Relaxed structures: P-6m2 NbN(10-10) on P63/mmc Er(10-10)

12 cells of NbN(10-10) on 5 of Er(10-10), with [1-219] along [2-423]; the film is strained by −0.7% and −2.5% in the plane and +0.9% along its normal. The learned potential PET-MAD placed the film on the substrate, for up to three pairs of terminations. DFT then relaxed up to 6 Å on each side of the interface, with the rest of the substrate held and the rest of the film rigid, and the same atoms of each slab alone.

The interface (40 Er, 60 N and 60 Nb atoms), relaxed in r2SCAN+rVV10:
160
Lattice="-7.1369 5.5164 0 -3.5685 -11.0329 0 0 0 38.4" pbc="T T F"
Er -5.364 -6.897 7.596
Er -8.933 -1.381 7.596
Er -5.364 -1.381 7.596
Er -1.796 -1.381 7.596
Er -5.364 4.136 7.596
Er -3.58 -9.659 8.738
Er -7.149 -4.142 8.738
Er -3.58 -4.142 8.738
Er -7.149 1.374 8.738
Er -3.58 1.374 8.738
Er -7.143 -6.897 10.713
Er -3.574 -6.897 10.713
Er -7.143 -1.381 10.713
Er -3.574 -1.381 10.713
Er -7.143 4.136 10.713
Er -8.926 -4.14 11.815
Er -5.357 -4.14 11.815
Er -1.789 -4.14 11.815
Er -5.357 1.377 11.815
Er -1.789 1.377 11.815
Er -5.387 -1.39 13.865
Er -1.738 -1.386 13.875
Er -5.382 -6.882 14.022
Er -8.954 -1.35 14.065
Er -5.344 4.131 14.125
Er -3.562 -9.65 14.738
Er -3.566 -4.026 14.712
Er -7.136 1.346 14.66
Er -3.584 1.251 14.697
Er -7.174 -4.066 14.757
Er -3.579 -7.009 17.199
Er -7.052 -6.61 17.227
Er -6.842 -1.346 17.176
Er -3.595 -1.282 17.2
Er -7.498 4.239 17.168
Er -5.387 1.799 17.347
Er -1.743 -4.346 17.365
Er -5.189 -4.066 17.45
Er -1.959 1.498 17.442
Er -8.937 -4.124 17.63
N -5.363 -6.776 19.234
N -3.547 -10.471 19.266
N -2.698 -7.72 19.305
N -8.028 -5.837 19.309
N -7.18 -3.092 19.254
N -0.88 -2.2 19.303
N -6.279 -0.332 19.295
N -3.58 -1.266 19.429
N -1.815 -4.899 19.469
N -4.491 -4.014 19.502
N -2.667 1.483 19.498
N -5.341 2.375 19.458
Nb -5.382 -2.178 20.14
Nb -8.069 -1.265 20.13
Nb -1.779 -0.353 20.141
Nb -6.225 4.259 20.126
Nb -4.442 -8.603 20.174
Nb -7.138 -7.727 20.153
Nb -3.589 -5.836 20.153
Nb -6.285 -4.956 20.18
Nb -2.693 -3.07 20.182
Nb -4.466 0.54 20.178
Nb -7.145 1.497 20.177
Nb -8.929 -4.013 20.3
N -3.148 -9.075 21.912
N -5.801 -8.153 21.883
N -2.251 -6.318 21.872
N -4.925 -5.405 21.884
N -7.581 -4.484 21.913
N -1.347 -3.552 21.885
N -4.029 -2.636 21.891
N -6.713 -1.72 21.86
N -0.444 -0.806 21.859
N -3.129 0.11 21.889
N -5.811 1.026 21.883
N -4.909 3.792 21.871
Nb -4.027 -7.234 22.75
Nb -3.136 -4.479 22.75
Nb -2.237 -1.72 22.747
Nb -4.921 -0.806 22.746
Nb -7.598 0.114 22.742
Nb -1.35 1.03 22.75
Nb -4.022 1.953 22.748
Nb -6.697 2.876 22.742
Nb -6.7 -6.325 22.75
Nb -9.38 -5.414 22.762
Nb -5.808 -3.555 22.751
Nb -8.484 -2.628 22.762
N -3.579 -10.456 24.465
N -2.687 -7.698 24.465
N -5.363 -6.779 24.465
N -8.04 -5.859 24.465
N -1.795 -4.94 24.465
N -4.471 -4.021 24.465
N -7.147 -3.101 24.465
N -0.903 -2.182 24.465
N -3.579 -1.262 24.465
N -6.255 -0.343 24.465
N -2.687 1.496 24.465
N -5.363 2.415 24.465
Nb -4.472 -8.618 25.331
Nb -7.148 -7.699 25.331
Nb -3.58 -5.86 25.331
Nb -6.256 -4.941 25.331
Nb -8.933 -4.021 25.331
Nb -2.688 -3.102 25.331
Nb -5.364 -2.183 25.331
Nb -8.04 -1.263 25.331
Nb -1.796 -0.344 25.331
Nb -4.472 0.576 25.331
Nb -7.148 1.495 25.331
Nb -6.256 4.253 25.331
N -3.135 -9.079 27.045
N -5.812 -8.159 27.045
N -2.243 -6.32 27.045
N -4.92 -5.401 27.045
N -7.596 -4.482 27.045
N -1.351 -3.562 27.045
N -4.028 -2.643 27.045
N -6.704 -1.723 27.045
N -0.459 -0.804 27.045
N -3.135 0.115 27.045
N -5.812 1.035 27.045
N -4.92 3.793 27.045
Nb -4.027 -7.24 27.917
Nb -6.703 -6.321 27.917
Nb -9.38 -5.401 27.917
Nb -3.135 -4.482 27.917
Nb -5.811 -3.563 27.917
Nb -8.488 -2.643 27.917
Nb -2.243 -1.724 27.917
Nb -4.919 -0.804 27.917
Nb -7.596 0.115 27.917
Nb -1.351 1.034 27.917
Nb -4.027 1.954 27.917
Nb -6.703 2.873 27.917
N -3.582 -10.458 29.602
N -2.69 -7.7 29.602
N -5.367 -6.78 29.602
N -8.043 -5.861 29.602
N -1.798 -4.942 29.602
N -4.474 -4.022 29.602
N -7.151 -3.103 29.602
N -0.906 -2.183 29.602
N -3.582 -1.264 29.602
N -6.259 -0.345 29.602
N -2.69 1.494 29.602
N -5.367 2.414 29.602
Nb -4.473 -8.619 30.485
Nb -7.149 -7.699 30.485
Nb -3.581 -5.861 30.485
Nb -6.257 -4.941 30.485
Nb -8.934 -4.022 30.485
Nb -2.689 -3.102 30.485
Nb -5.365 -2.183 30.485
Nb -8.041 -1.264 30.485
Nb -1.797 -0.344 30.485
Nb -4.473 0.575 30.485
Nb -7.149 1.495 30.485
Nb -6.257 4.253 30.485

The strained slab of P-6m2 NbN(10-10) alone (60 N and 60 Nb atoms), relaxed in r2SCAN+rVV10:
120
Lattice="-7.1369 5.5164 0 -3.5685 -11.0329 0 0 0 24" pbc="T T F"
N -3.581 -10.415 6.506
N -2.689 -7.657 6.506
N -5.366 -6.738 6.506
N -8.042 -5.818 6.506
N -1.797 -4.899 6.506
N -4.473 -3.979 6.507
N -7.15 -3.06 6.506
N -0.905 -2.14 6.505
N -3.581 -1.221 6.506
N -6.258 -0.302 6.505
N -2.689 1.537 6.506
N -5.365 2.457 6.506
Nb -4.474 -8.574 7.134
Nb -7.15 -7.655 7.134
Nb -3.582 -5.816 7.134
Nb -6.258 -4.897 7.134
Nb -8.934 -3.977 7.134
Nb -2.689 -3.058 7.134
Nb -5.366 -2.138 7.134
Nb -8.042 -1.219 7.134
Nb -1.797 -0.3 7.134
Nb -4.474 0.62 7.134
Nb -7.15 1.539 7.134
Nb -6.258 4.298 7.134
N -3.132 -9.033 8.896
N -5.808 -8.114 8.896
N -8.485 -7.195 8.896
N -2.24 -6.275 8.896
N -4.916 -5.356 8.896
N -7.592 -4.436 8.896
N -1.348 -3.517 8.896
N -4.024 -2.598 8.896
N -6.7 -1.678 8.896
N -0.456 -0.759 8.896
N -3.132 0.161 8.896
N -5.808 1.08 8.896
Nb -4.915 -9.954 9.76
Nb -4.023 -7.196 9.759
Nb -6.7 -6.277 9.76
Nb -9.376 -5.357 9.759
Nb -3.131 -4.438 9.759
Nb -5.807 -3.519 9.76
Nb -8.484 -2.599 9.759
Nb -2.239 -1.68 9.76
Nb -4.915 -0.76 9.76
Nb -7.592 0.159 9.76
Nb -4.023 1.998 9.76
Nb -6.7 2.917 9.76
N -3.577 -10.41 11.475
N -2.684 -7.652 11.475
N -5.361 -6.732 11.475
N -8.037 -5.813 11.475
N -1.792 -4.893 11.475
N -4.469 -3.974 11.475
N -7.145 -3.054 11.475
N -0.9 -2.135 11.475
N -3.577 -1.216 11.475
N -6.253 -0.296 11.475
N -2.684 1.543 11.475
N -5.361 2.462 11.475
Nb -4.47 -8.572 12.342
Nb -7.146 -7.653 12.342
Nb -3.577 -5.814 12.342
Nb -6.254 -4.894 12.342
Nb -8.93 -3.975 12.342
Nb -2.685 -3.055 12.342
Nb -5.362 -2.136 12.342
Nb -8.038 -1.217 12.342
Nb -1.793 -0.297 12.342
Nb -4.47 0.622 12.342
Nb -7.146 1.542 12.342
Nb -6.254 4.3 12.342
N -3.133 -9.032 14.055
N -5.81 -8.113 14.055
N -8.486 -7.193 14.055
N -2.241 -6.274 14.055
N -4.917 -5.354 14.055
N -7.594 -4.435 14.055
N -1.349 -3.516 14.055
N -4.025 -2.596 14.055
N -6.702 -1.677 14.055
N -0.457 -0.757 14.055
N -3.133 0.162 14.055
N -5.81 1.082 14.055
Nb -4.917 -9.952 14.927
Nb -4.025 -7.194 14.927
Nb -6.701 -6.274 14.927
Nb -9.377 -5.355 14.927
Nb -3.133 -4.435 14.927
Nb -5.809 -3.516 14.927
Nb -8.485 -2.597 14.927
Nb -2.24 -1.677 14.927
Nb -4.917 -0.758 14.927
Nb -7.593 0.162 14.927
Nb -4.025 2.001 14.927
Nb -6.701 2.92 14.927
N -3.58 -10.411 16.612
N -2.688 -7.653 16.612
N -5.364 -6.734 16.612
N -8.04 -5.814 16.612
N -1.796 -4.895 16.612
N -4.472 -3.976 16.612
N -7.148 -3.056 16.612
N -0.904 -2.137 16.612
N -3.58 -1.217 16.612
N -6.256 -0.298 16.612
N -2.688 1.541 16.612
N -5.364 2.46 16.612
Nb -4.471 -8.572 17.495
Nb -7.147 -7.653 17.495
Nb -3.578 -5.814 17.495
Nb -6.255 -4.894 17.495
Nb -8.931 -3.975 17.495
Nb -2.686 -3.056 17.495
Nb -5.363 -2.136 17.495
Nb -8.039 -1.217 17.495
Nb -1.794 -0.297 17.495
Nb -4.471 0.622 17.495
Nb -7.147 1.541 17.495
Nb -6.255 4.3 17.495
